Relaxed point defects in MgCa4S5 (R-3m)

Each is one defect in a periodic cell, named by the atoms that it adds and removes. Nearby atoms may have rearranged, and its site needn't be the most stable one. Unless it was free, the lattice is the bulk crystal's, which may come from another functional.

S in place of one Mg atom (Ca28Mg6S36, charge +2), loosely relaxed in r2SCAN:
70
Lattice="-7.9176 -6.8569 0 1.9794 -10.2853 0 0 -2.2856 16.1707" pbc="T T T"
Mg -3.912 -13.73 0.05
Mg -2.13 -10.245 0.034
Mg -3.979 -6.827 0.036
Mg -2.01 -3.567 0.043
S 0.107 -9.252 1.312
S -0.053 -2.151 1.308
S -5.954 -12.556 1.391
S -1.949 -12.546 1.375
S -3.973 -9.129 1.42
S -5.897 -5.686 1.42
S -1.949 -5.737 1.432
Ca -5.887 -14.852 3.109
Ca -3.966 -11.431 3.105
Ca -5.936 -7.956 3.113
Ca -3.949 -4.552 3.126
Ca -0.022 -11.447 3.161
Ca -2.037 -7.979 3.162
Ca 0.013 -4.624 3.15
S -5.943 -17.137 4.743
S -3.949 -13.703 4.75
S -5.951 -10.273 4.72
S -1.986 -10.274 4.736
S 0 -6.889 4.725
S -1.96 -3.437 4.742
S -3.966 -6.845 4.76
Ca -3.967 -15.993 6.43
Ca -5.94 -12.571 6.416
Ca -1.977 -12.575 6.427
Ca -3.971 -9.142 6.428
Ca 0 -9.149 6.429
Ca -1.979 -5.718 6.433
Ca 0.002 -2.283 6.424
S -5.945 -14.853 8.078
S -3.962 -11.432 8.075
S -0.008 -11.433 8.08
S -5.945 -7.998 8.079
S -1.984 -8.003 8.085
S -3.96 -4.578 8.083
S 0 -4.573 8.077
Ca -5.954 -17.148 9.718
Ca -3.962 -13.721 9.713
Ca -5.938 -10.282 9.726
Ca -1.988 -10.29 9.729
Ca -3.968 -6.869 9.729
Ca -0.006 -6.853 9.724
Ca -1.982 -3.433 9.729
S -3.998 -16.018 11.415
S -5.919 -12.578 11.408
S -1.977 -12.595 11.438
S -3.964 -9.154 11.428
S -0.006 -9.125 11.41
S -1.994 -5.702 11.438
S -0.009 -2.289 11.41
Ca -2.07 -14.918 12.98
Ca -5.961 -14.837 13.031
Ca -3.94 -11.437 13.041
Ca -0.017 -11.375 12.991
Ca -5.94 -8.019 13.044
Ca 0.04 -4.602 12.991
Ca -1.991 -8.004 13.06
S -3.954 -13.737 14.728
S -3.942 -6.829 14.746
S -5.974 -17.287 14.824
S -6.048 -10.255 14.807
S -1.997 -10.309 14.771
S -0.002 -6.855 14.751
S 0.246 -13.56 14.858
S 1.757 -12.663 16.099
Mg -5.919 -12.607 16.147
Mg -0.015 -9.097 16.147

S in place of one Mg atom (Ca28Mg6S36, charge -2), relaxed in r2SCAN:
70
Lattice="-7.9176 -6.8569 0 1.9794 -10.2853 0 0 -2.2856 16.1707" pbc="T T T"
S 1.298 -9.976 1.174
S -0.419 -8.85 1.253
S -5.864 -12.649 1.408
S -1.931 -12.531 1.411
S -3.974 -9.157 1.422
S -1.934 -5.723 1.403
S -5.593 -5.63 1.481
S 0.088 -2.624 1.476
Ca -5.855 -14.962 2.978
Ca 0.097 -11.476 3.031
Ca -6.011 -7.972 2.957
Ca -3.934 -11.441 3.054
Ca 0.06 -4.708 3.108
Ca -3.838 -4.513 3.11
Ca -2.088 -7.951 3.168
S -1.951 -10.298 4.747
S -5.909 -17.163 4.813
S -3.932 -13.719 4.759
S -5.902 -10.296 4.759
S 0.026 -6.931 4.777
S -3.983 -6.848 4.798
S -1.905 -3.446 4.803
Ca -3.953 -15.994 6.415
Ca -5.917 -12.587 6.392
Ca -1.955 -12.583 6.394
Ca -3.951 -9.153 6.404
Ca 0.018 -9.172 6.41
Ca -1.962 -5.733 6.417
Ca 0.041 -2.296 6.413
S -5.934 -14.861 8.079
S -3.946 -11.435 8.068
S 0.01 -11.441 8.079
S -5.926 -8.002 8.082
S -1.967 -8.012 8.074
S -3.942 -4.571 8.081
S 0.014 -4.583 8.073
Ca -3.958 -13.714 9.742
Ca -5.939 -10.278 9.746
Ca -3.956 -6.861 9.743
Ca 0.005 -6.857 9.749
Ca -5.939 -17.15 9.753
Ca -1.978 -10.289 9.752
Ca -1.963 -3.427 9.756
S -3.968 -16.014 11.364
S -1.971 -12.575 11.368
S -5.949 -12.546 11.366
S -3.975 -9.127 11.368
S -0.007 -9.147 11.377
S -1.972 -5.708 11.37
S 0.001 -2.278 11.407
Ca -2.023 -14.886 13.041
Ca -5.94 -14.81 13.026
Ca -3.947 -11.425 13.039
Ca -2 -7.981 13.04
Ca 0.026 -11.44 13.165
Ca -5.985 -8.021 13.173
Ca -0.015 -4.499 13.162
S -2.018 -10.235 14.644
S -5.951 -16.967 14.653
S -0.166 -13.784 14.654
S -3.98 -13.71 14.716
S -5.831 -10.351 14.682
S -3.955 -6.856 14.708
S -0.015 -6.833 14.684
Mg -2.061 -12.63 16.062
Mg -5.93 -12.523 16.144
Mg -3.963 -9.147 16.136
Mg 0.033 -9.009 16.068
Mg -3.973 -16.108 16.152
Mg -1.929 -5.639 16.165

S in place of one Mg atom (Ca28Mg6S36, charge -4), relaxed in r2SCAN:
70
Lattice="-7.9176 -6.8569 0 1.9794 -10.2853 0 0 -2.2856 16.1707" pbc="T T T"
Mg -5.999 -10.276 0.009
Mg -1.979 -10.246 0.001
Mg -0.022 -6.861 0.023
Mg -3.957 -6.844 0.018
Mg -1.986 -3.458 0.017
S -5.903 -17.123 1.173
S -5.873 -12.65 1.39
S -1.949 -12.458 1.394
S -4.08 -9.16 1.392
S -1.978 -5.729 1.404
S -5.372 -5.38 1.449
S -0.539 -8.84 1.451
S -0.033 -2.911 1.465
Ca 0.201 -11.289 2.737
Ca -5.912 -15.072 2.766
Ca -6.14 -7.89 2.782
Ca -3.964 -11.428 3.043
Ca -2.192 -7.927 3.161
Ca 0.041 -4.796 3.171
Ca -3.786 -4.413 3.175
S -3.949 -13.691 4.779
S -5.928 -10.3 4.774
S -2.007 -10.289 4.77
S -0.029 -6.946 4.844
S -4.026 -6.796 4.838
S -1.889 -3.401 4.844
S -5.94 -17.136 4.851
Ca -3.993 -15.971 6.388
Ca -5.942 -12.588 6.371
Ca -1.963 -12.557 6.373
Ca -0.012 -9.189 6.384
Ca -3.977 -9.132 6.373
Ca -1.984 -5.712 6.415
Ca 0.038 -2.265 6.387
S -5.95 -14.854 8.096
S -1.983 -14.842 8.095
S -3.964 -11.425 8.076
S -0.001 -11.438 8.101
S -5.934 -7.994 8.099
S -1.986 -8.006 8.091
S 0.009 -4.57 8.092
Ca -3.963 -13.707 9.741
Ca -1.989 -10.288 9.744
Ca -3.963 -6.853 9.744
Ca -0.001 -6.857 9.746
Ca -5.944 -17.149 9.753
Ca -5.941 -10.28 9.753
Ca -1.968 -3.427 9.752
S -3.97 -16.013 11.358
S -5.95 -12.556 11.361
S -1.961 -12.571 11.358
S -0.007 -9.159 11.361
S -3.97 -9.129 11.366
S -1.969 -5.71 11.358
S -0.002 -2.283 11.403
Ca -1.977 -7.998 13.045
Ca -2.011 -14.869 13.051
Ca -5.941 -14.821 13.052
Ca -3.93 -11.447 13.051
Ca 0.051 -11.449 13.207
Ca -5.986 -8.031 13.202
Ca -0.013 -4.516 13.199
S -5.81 -10.373 14.644
S -2.007 -10.257 14.643
S -0.014 -6.886 14.645
S -3.922 -6.849 14.637
S -5.931 -16.978 14.65
S -0.144 -13.789 14.651
S -3.963 -13.714 14.693
Mg -3.928 -16.017 16.168

S in place of one Mg atom (Ca28Mg6S36, charge +1, atomic moments summing to 0.7 μB), loosely relaxed in r2SCAN:
70
Lattice="-7.9176 -6.8569 0 1.9794 -10.2853 0 0 -2.2856 16.1707" pbc="T T T"
Mg -3.962 -13.745 0.009
Mg -4.027 -6.86 0.004
Mg -1.967 -3.606 0.109
S 0.078 -9.254 1.276
S -5.93 -12.59 1.407
S -1.944 -12.547 1.393
S -3.962 -9.15 1.449
S -1.95 -5.808 1.436
S -5.866 -5.668 1.447
S -0.033 -2.486 1.482
Ca -5.845 -14.862 3.102
Ca 0.026 -11.53 3.141
Ca -3.96 -11.447 3.106
Ca -5.984 -8 3.057
Ca -3.942 -4.573 3.112
Ca -2.072 -7.984 3.188
Ca 0.024 -4.663 3.159
S -5.941 -17.152 4.738
S -1.958 -10.3 4.728
S 0.008 -6.935 4.736
S -3.941 -13.713 4.767
S -5.927 -10.294 4.758
S -3.985 -6.868 4.769
S -1.969 -3.466 4.784
Ca -3.962 -15.999 6.432
Ca -5.934 -12.577 6.422
Ca -1.97 -12.581 6.435
Ca -3.96 -9.158 6.427
Ca 0.006 -9.167 6.425
Ca -1.977 -5.733 6.437
Ca 0.012 -2.295 6.423
S -5.942 -14.855 8.077
S -3.955 -11.431 8.08
S 0.004 -11.433 8.084
S -5.936 -7.995 8.075
S -1.976 -8.006 8.079
S -3.948 -4.579 8.086
S 0.005 -4.571 8.077
Ca -5.938 -17.139 9.727
Ca -3.946 -13.712 9.72
Ca -5.93 -10.259 9.731
Ca -1.987 -10.283 9.736
Ca -3.954 -6.86 9.736
Ca -0.006 -6.839 9.724
Ca -1.969 -3.424 9.741
S -3.97 -16.007 11.391
S -1.945 -12.578 11.431
S -5.918 -12.542 11.36
S -3.958 -9.123 11.411
S -0.012 -9.106 11.375
S -1.974 -5.674 11.446
S -0.003 -2.269 11.421
Ca -2.068 -14.901 12.989
Ca -5.949 -14.782 12.988
Ca -3.93 -11.412 13.044
Ca 0.023 -11.323 13.02
Ca 0.088 -4.551 13.035
Ca -5.954 -8.015 13.115
Ca -1.992 -7.986 13.055
S -5.948 -16.955 14.67
S -3.953 -13.721 14.714
S -5.875 -10.338 14.721
S -0.022 -6.805 14.717
S -1.949 -10.299 14.773
S -3.928 -6.818 14.75
S 0.08 -13.592 14.879
Mg 0.044 -8.986 16.056
Mg -2.245 -12.565 16.157
S 1.362 -12.57 16.16
Mg -5.975 -12.547 16.157

S in place of one Mg atom (Ca28Mg6S36, charge -1, atomic moments summing to 0.6 μB), relaxed in r2SCAN:
70
Lattice="-7.9176 -6.8569 0 1.9794 -10.2853 0 0 -2.2856 16.1707" pbc="T T T"
S 1.502 -10.026 1.109
S -0.259 -8.969 1.28
S -5.899 -12.626 1.424
S -1.932 -12.537 1.425
S -3.941 -9.158 1.419
S -1.935 -5.741 1.412
S -5.694 -5.637 1.458
S 0.034 -2.545 1.452
Ca -5.971 -7.991 3.017
Ca -5.855 -14.91 3.072
Ca 0.078 -11.464 3.079
Ca -3.934 -11.439 3.063
Ca 0.043 -4.676 3.116
Ca -3.865 -4.528 3.103
Ca -2.059 -7.965 3.162
S -1.948 -10.295 4.747
S -5.917 -17.157 4.8
S -3.932 -13.716 4.763
S -5.912 -10.291 4.751
S 0.023 -6.916 4.77
S -3.974 -6.85 4.781
S -1.927 -3.437 4.786
Ca -3.952 -15.995 6.428
Ca -5.92 -12.579 6.41
Ca -1.96 -12.576 6.412
Ca -3.953 -9.153 6.412
Ca 0.015 -9.164 6.429
Ca -1.964 -5.725 6.427
Ca 0.032 -2.296 6.427
S -5.933 -14.859 8.079
S -3.949 -11.431 8.071
S 0.008 -11.44 8.077
S -5.928 -7.999 8.08
S -1.975 -8.008 8.069
S -3.946 -4.572 8.077
S 0.012 -4.58 8.074
Ca -3.96 -13.714 9.744
Ca -5.939 -10.275 9.748
Ca -1.977 -10.287 9.749
Ca -3.956 -6.858 9.748
Ca 0.001 -6.859 9.746
Ca -5.946 -17.148 9.752
Ca -1.967 -3.428 9.756
S -3.975 -16.016 11.368
S -1.972 -12.573 11.372
S -5.952 -12.545 11.366
S -3.972 -9.128 11.375
S -0.014 -9.146 11.38
S -1.969 -5.71 11.377
S -0.001 -2.278 11.403
Ca -2.019 -14.89 13.024
Ca -5.955 -14.811 13.01
Ca -3.946 -11.423 13.029
Ca -2 -7.988 13.038
Ca 0.029 -11.442 13.142
Ca -0.014 -4.498 13.145
Ca -5.989 -8.022 13.155
S -5.956 -16.963 14.666
S -0.17 -13.782 14.668
S -3.991 -13.721 14.712
S -5.826 -10.352 14.692
S -1.993 -10.256 14.682
S -3.966 -6.864 14.726
S -0.023 -6.82 14.693
Mg -2.073 -12.661 16.026
Mg 0.038 -9.002 16.036
Mg -3.997 -16.045 16.116
Mg -5.925 -12.518 16.11
Mg -3.966 -9.173 16.108
Mg -1.988 -5.666 16.126

S in place of one Mg atom (Ca28Mg6S36, charge -3, atomic moments summing to 0.6 μB), relaxed in r2SCAN:
70
Lattice="-7.9176 -6.8569 0 1.9794 -10.2853 0 0 -2.2856 16.1707" pbc="T T T"
Mg -6.022 -10.224 0
Mg -4.014 -6.856 -0.002
S -7.516 -6.95 1.19
S -5.926 -12.61 1.41
S -1.948 -12.457 1.41
S -4.067 -9.145 1.408
S -0.393 -8.92 1.436
S -2.017 -5.751 1.405
S -5.516 -5.334 1.401
S -0.127 -2.807 1.439
Ca -5.916 -15.054 2.811
Ca 0.215 -11.297 2.783
Ca -3.96 -11.439 3.045
Ca -6.014 -7.991 3.034
Ca -2.126 -7.955 3.126
Ca 0.005 -4.747 3.143
Ca -3.824 -4.438 3.139
S -5.942 -17.136 4.848
S -3.963 -13.712 4.758
S -5.937 -10.306 4.777
S -1.988 -10.296 4.75
S -0.01 -6.938 4.801
S -4.012 -6.816 4.807
S -1.913 -3.396 4.814
Ca -3.985 -15.977 6.404
Ca -5.942 -12.599 6.379
Ca -1.973 -12.56 6.371
Ca -0.016 -9.178 6.39
Ca -3.959 -9.145 6.387
Ca -1.975 -5.714 6.402
Ca 0.016 -2.272 6.408
S -5.952 -14.859 8.089
S -1.98 -14.847 8.075
S -3.967 -11.429 8.069
S -0.008 -11.437 8.091
S -5.935 -7.997 8.087
S -1.987 -8.002 8.079
S 0.005 -4.572 8.082
Ca -3.965 -13.71 9.741
Ca -1.989 -10.286 9.744
Ca -3.966 -6.852 9.745
Ca -0.005 -6.858 9.748
Ca -5.948 -17.149 9.754
Ca -5.943 -10.276 9.754
Ca -1.976 -3.427 9.752
S -3.976 -16.009 11.366
S -5.953 -12.554 11.361
S -1.966 -12.568 11.361
S -0.013 -9.157 11.37
S -3.97 -9.128 11.37
S -1.974 -5.708 11.364
S -0.008 -2.283 11.405
Ca -2.01 -14.862 13.047
Ca -3.928 -11.445 13.042
Ca -1.985 -7.994 13.05
Ca -5.955 -14.816 13.053
Ca 0.043 -11.446 13.195
Ca -5.991 -8.021 13.184
Ca -0.018 -4.518 13.184
S -5.805 -10.368 14.634
S -3.942 -6.844 14.649
S -5.94 -16.978 14.675
S -0.142 -13.782 14.675
S -3.972 -13.703 14.712
S -2.004 -10.259 14.674
S -0.027 -6.873 14.664
Mg -3.975 -15.925 16.122
Mg -1.969 -12.54 16.154
Mg -0.023 -9.147 16.164
Mg -2.045 -5.749 16.151

Ca in place of one S atom (Ca29Mg7S34, charge +2), relaxed in r2SCAN:
70
Lattice="-7.9176 -6.8569 0 1.9794 -10.2853 0 0 -2.2856 16.1707" pbc="T T T"
Mg -1.971 -3.423 0.001
S -5.9 -12.61 1.371
S -3.962 -9.142 1.398
S 0.016 -9.077 1.369
S -6.001 -5.721 1.358
S -1.834 -12.46 1.497
S -2.152 -5.646 1.501
S 0.02 -2.463 1.505
Ca -3.951 -11.404 3.135
Ca -5.924 -8.016 3.135
Ca -2.005 -8 3.136
Ca -5.939 -14.852 3.241
Ca 0.06 -11.397 3.182
Ca -0.007 -4.637 3.183
Ca -4.013 -4.53 3.183
S -5.94 -10.295 4.747
S -1.968 -10.275 4.746
S -3.973 -6.848 4.746
S -5.911 -17.141 4.771
S -3.97 -13.688 4.773
S -0.017 -6.878 4.773
S -1.981 -3.425 4.757
Ca -3.95 -15.998 6.448
Ca -5.942 -12.562 6.446
Ca -1.972 -12.557 6.436
Ca -3.96 -9.141 6.425
Ca -0.002 -9.148 6.447
Ca -1.991 -5.709 6.434
Ca 0.002 -2.292 6.435
S -5.934 -14.856 8.066
S -1.979 -14.848 8.069
S -3.958 -11.423 8.07
S 0.005 -11.423 8.07
S -5.939 -8.002 8.065
S -1.984 -7.998 8.064
S -0.002 -4.572 8.068
Ca -5.933 -17.14 9.711
Ca -3.958 -13.713 9.705
Ca -5.94 -10.281 9.704
Ca -1.978 -10.281 9.702
Ca -3.966 -6.857 9.697
Ca 0.004 -6.862 9.696
Ca -1.976 -3.418 9.698
S -3.951 -15.996 11.38
S -5.937 -12.575 11.373
S -1.973 -12.564 11.376
S -3.962 -9.139 11.379
S 0 -9.139 11.374
S -1.978 -5.713 11.354
S 0.001 -2.285 11.382
Ca -1.961 -14.853 12.95
Ca -1.98 -7.988 12.947
Ca -0.006 -4.583 12.948
Ca -5.935 -14.849 12.976
Ca -3.962 -11.429 12.963
Ca -0.005 -11.424 12.976
Ca -5.932 -7.999 12.978
S -3.908 -13.677 14.704
S 0.007 -13.735 14.724
S -5.935 -10.354 14.699
S -2.043 -10.272 14.701
S -3.909 -6.843 14.72
S -0.013 -6.83 14.727
Ca -5.949 -17.132 16.003
Mg -3.336 -15.631 16.086
Mg -0.648 -8.797 16.087
Mg 0.031 -3.006 16.096
Mg -5.857 -12.65 16.158
Mg -1.953 -12.464 16.158
Mg -4.065 -9.176 16.158

Ca in place of one S atom (Ca29Mg7S34, charge +4), loosely relaxed in r2SCAN:
70
Lattice="-7.9176 -6.8569 0 1.9794 -10.2853 0 0 -2.2856 16.1707" pbc="T T T"
Mg -3.342 -13.113 0.033
Mg -5.812 -10.423 0.02
Mg -7.747 -7.607 0.024
Mg -4.168 -6.888 0.004
Mg -0.84 -6.682 0.002
Mg -1.967 -3.434 0.094
S -5.586 -12.66 1.34
S -0.015 -8.788 1.254
S -6.21 -5.894 1.292
S -3.948 -9.135 1.37
S -1.727 -12.367 1.511
S -2.261 -5.62 1.498
S 0.053 -2.557 1.491
Ca -3.887 -11.37 3.194
Ca -5.921 -8.062 3.174
Ca -2.037 -7.971 3.178
Ca -0.004 -4.654 3.225
Ca -4.024 -4.504 3.237
Ca -5.924 -14.847 3.267
Ca 0.109 -11.409 3.253
S -3.993 -6.837 4.746
S -5.888 -17.136 4.775
S -3.965 -13.674 4.782
S -5.928 -10.318 4.75
S -1.929 -10.258 4.751
S -0.015 -6.886 4.765
S -1.972 -3.433 4.758
Ca -1.961 -12.556 6.449
Ca -3.954 -9.136 6.43
Ca -1.993 -5.716 6.438
Ca 0.016 -2.299 6.442
Ca -3.949 -15.985 6.455
Ca -5.949 -12.569 6.451
Ca 0.01 -9.151 6.454
S -5.95 -14.863 8.077
S -1.978 -14.852 8.073
S -3.961 -11.425 8.055
S 0.026 -11.437 8.078
S -5.937 -7.984 8.066
S -1.977 -8.001 8.068
S -0.007 -4.575 8.074
Ca -5.941 -10.259 9.649
Ca -1.964 -10.301 9.649
Ca -5.934 -17.144 9.707
Ca -3.978 -13.724 9.651
Ca -0.021 -6.862 9.679
Ca -3.954 -6.845 9.674
Ca -1.977 -3.445 9.682
S -2.034 -12.624 11.324
S -5.971 -12.505 11.317
S -3.893 -9.155 11.32
S -3.99 -16.022 11.447
S 0.024 -9.17 11.448
S -1.983 -5.722 11.407
S -0.011 -2.253 11.451
Ca -5.945 -14.668 12.824
Ca -0.179 -11.531 12.847
Ca -5.777 -8.104 12.837
Ca -3.98 -11.43 12.907
Ca -1.978 -14.875 12.972
Ca -1.976 -7.994 12.976
Ca -0.024 -4.574 12.978
S -3.959 -13.68 14.622
S -5.933 -10.319 14.633
S -2.068 -10.315 14.609
S 0.091 -13.631 14.776
S 0.051 -7.061 14.806
S -4.116 -6.808 14.788
Ca -5.904 -17.046 15.941
Mg -1.916 -12.396 16.161

Ca in place of one S atom (Ca29Mg7S34, charge +3, atomic moments summing to 0.2 μB), relaxed in r2SCAN:
70
Lattice="-7.9176 -6.8569 0 1.9794 -10.2853 0 0 -2.2856 16.1707" pbc="T T T"
Mg -3.357 -13.145 0.014
Mg -7.75 -7.598 0
Mg -1.969 -3.43 0.052
S -5.638 -12.635 1.34
S -0.033 -8.843 1.282
S -6.163 -5.879 1.304
S -3.952 -9.134 1.384
S -1.756 -12.397 1.521
S -2.227 -5.621 1.513
S 0.039 -2.527 1.507
Ca -5.928 -14.844 3.241
Ca -3.896 -11.376 3.178
Ca 0.096 -11.395 3.221
Ca -5.923 -8.053 3.162
Ca -2.031 -7.972 3.163
Ca -0.001 -4.655 3.2
Ca -4.023 -4.509 3.214
S -5.899 -17.131 4.773
S -3.967 -13.683 4.782
S -5.934 -10.315 4.755
S -1.934 -10.255 4.758
S -0.01 -6.881 4.77
S -3.988 -6.836 4.752
S -1.972 -3.428 4.757
Ca -1.964 -12.556 6.444
Ca -3.958 -9.139 6.433
Ca -1.989 -5.711 6.438
Ca 0.009 -2.294 6.442
Ca -3.951 -15.994 6.458
Ca -5.942 -12.568 6.456
Ca 0.01 -9.144 6.459
S -5.938 -14.86 8.077
S -3.955 -11.424 8.066
S 0.012 -11.43 8.073
S -5.939 -7.999 8.068
S -1.984 -7.998 8.063
S -3.955 -4.565 8.069
S -0.005 -4.576 8.068
Ca -5.937 -17.147 9.704
Ca -3.962 -13.719 9.681
Ca -5.945 -10.279 9.678
Ca -1.972 -10.286 9.68
Ca -3.961 -6.852 9.685
Ca -0.012 -6.865 9.685
Ca -1.974 -3.433 9.689
S -5.959 -12.562 11.341
S -1.986 -12.589 11.346
S -3.948 -9.14 11.346
S -3.96 -16.004 11.391
S -0.005 -9.148 11.391
S -1.982 -5.72 11.382
S -0.003 -2.293 11.394
Ca -5.943 -14.791 12.888
Ca -0.06 -11.468 12.906
Ca -3.973 -11.434 12.904
Ca -5.887 -8.039 12.904
Ca -1.961 -14.855 12.963
Ca -2.002 -7.989 12.964
Ca -0.013 -4.603 12.969
S -3.927 -13.665 14.639
S -5.923 -10.362 14.646
S -2.079 -10.298 14.628
S 0.082 -13.673 14.773
S 0.008 -6.999 14.791
S -4.057 -6.802 14.782
Ca -5.922 -17.072 15.943
Mg -5.821 -12.679 16.167
Mg -1.934 -12.412 16.153
Mg -4.14 -9.181 16.162
Mg -0.809 -8.95 16.161

Mg in place of one S atom (Ca28Mg8S34, charge +2), loosely relaxed in r2SCAN:
70
Lattice="-7.9176 -6.8569 0 1.9794 -10.2853 0 0 -2.2856 16.1707" pbc="T T T"
S -5.923 -12.693 1.282
S 0.101 -9.05 1.281
S -6.059 -5.667 1.276
S -3.96 -9.14 1.391
S -1.869 -12.475 1.465
S -2.116 -5.665 1.465
S 0.024 -2.422 1.468
Ca -3.955 -11.408 3.107
Ca -5.924 -8.009 3.113
Ca -1.996 -8.002 3.112
Ca -5.936 -14.851 3.192
Ca 0.05 -11.409 3.152
Ca -0.011 -4.62 3.156
Ca -3.997 -4.533 3.154
S -5.936 -10.297 4.725
S -1.968 -10.279 4.724
S -3.97 -6.847 4.728
S -1.982 -3.424 4.746
S -5.916 -17.143 4.75
S -3.966 -13.685 4.751
S -0.015 -6.874 4.751
Ca -3.951 -15.992 6.434
Ca -5.945 -12.563 6.438
Ca -1.971 -12.559 6.433
Ca -3.958 -9.142 6.421
Ca -0.003 -9.148 6.436
Ca -1.988 -5.707 6.429
Ca 0.005 -2.297 6.427
S -5.935 -14.858 8.072
S -1.981 -14.849 8.075
S -3.958 -11.426 8.071
S 0.01 -11.425 8.075
S -5.943 -7.998 8.067
S -1.982 -7.997 8.068
S -0.003 -4.571 8.078
Ca -5.935 -17.138 9.732
Ca -3.955 -13.713 9.723
Ca -5.939 -10.284 9.719
Ca -1.98 -10.279 9.717
Ca -3.968 -6.856 9.712
Ca 0.003 -6.865 9.714
Ca -1.977 -3.419 9.716
S -3.97 -16.006 11.427
S -5.939 -12.588 11.399
S -1.961 -12.556 11.403
S -3.975 -9.132 11.405
S 0.014 -9.15 11.424
S -1.979 -5.714 11.364
S 0.002 -2.268 11.425
Ca -1.961 -14.86 12.979
Ca -5.936 -14.849 13.048
Ca -3.962 -11.429 12.99
Ca -0.003 -11.426 13.048
Ca -5.936 -8 13.048
Ca -1.98 -7.982 12.979
Ca -0.013 -4.583 12.979
S -3.906 -13.688 14.713
S 0.003 -13.739 14.729
S -5.943 -10.348 14.709
S -2.032 -10.261 14.711
S -3.923 -6.84 14.727
S -0.02 -6.834 14.732
Mg -5.94 -17.137 15.983
Mg -3.472 -15.713 16.126
Mg -5.875 -12.637 16.134
Mg -1.952 -12.482 16.134
Mg -4.045 -9.165 16.138
Mg -0.495 -8.872 16.13
Mg 0.019 -2.848 16.125
Mg -1.974 -5.711 16.154

Mg in place of one S atom (Ca28Mg8S34, charge +3, atomic moments summing to 0.2 μB), loosely relaxed in r2SCAN:
70
Lattice="-7.9176 -6.8569 0 1.9794 -10.2853 0 0 -2.2856 16.1707" pbc="T T T"
Mg -5.939 -14.846 0.109
S -5.91 -12.702 1.268
S 0.104 -9.03 1.263
S -6.075 -5.669 1.256
S -3.964 -9.142 1.367
S -1.846 -12.455 1.469
S -2.144 -5.658 1.473
S 0.031 -2.448 1.472
Ca -3.939 -11.398 3.124
Ca -5.922 -8.025 3.129
Ca -2.016 -7.998 3.124
Ca 0.06 -11.416 3.176
Ca -0.019 -4.624 3.176
Ca -3.999 -4.518 3.175
Ca -5.936 -14.85 3.284
S -5.938 -10.305 4.723
S -1.959 -10.273 4.725
S -3.974 -6.838 4.723
S -1.981 -3.429 4.748
S -5.91 -17.151 4.756
S -3.961 -13.676 4.761
S -0.031 -6.874 4.756
Ca -3.951 -15.995 6.442
Ca -5.948 -12.563 6.444
Ca -1.965 -12.557 6.44
Ca -3.96 -9.139 6.413
Ca 0 -9.149 6.445
Ca -1.992 -5.707 6.444
Ca 0.004 -2.298 6.435
S -5.935 -14.858 8.071
S -1.987 -14.85 8.075
S -3.959 -11.42 8.064
S 0.01 -11.424 8.076
S -5.937 -7.999 8.065
S -1.987 -8.005 8.064
S 0.002 -4.569 8.079
Ca -5.934 -17.141 9.717
Ca -3.962 -13.713 9.703
Ca -5.938 -10.276 9.704
Ca -1.973 -10.283 9.703
Ca -3.962 -6.852 9.7
Ca -0.005 -6.866 9.694
Ca -1.976 -3.424 9.698
S -3.982 -16.015 11.435
S -5.945 -12.568 11.375
S -1.98 -12.574 11.38
S 0.031 -9.153 11.436
S -3.952 -9.14 11.381
S -1.975 -5.711 11.365
S -0.004 -2.255 11.435
Ca -1.967 -14.867 12.961
Ca -5.932 -14.778 12.979
Ca -0.067 -11.462 12.977
Ca -3.962 -11.43 12.967
Ca -5.874 -8.04 12.976
Ca -1.975 -7.983 12.961
Ca -0.012 -4.575 12.965
S -3.917 -13.7 14.704
S 0.01 -13.725 14.722
S -5.942 -10.329 14.702
S -2.016 -10.266 14.699
S -0.013 -6.858 14.725
S -3.941 -6.84 14.719
Mg -3.418 -15.678 16.133
Mg -5.877 -12.631 16.123
Mg -1.96 -12.485 16.123
Mg -4.036 -9.168 16.128
Mg -0.553 -8.848 16.137
Mg 0.021 -2.906 16.13
Mg -1.974 -5.712 16.164
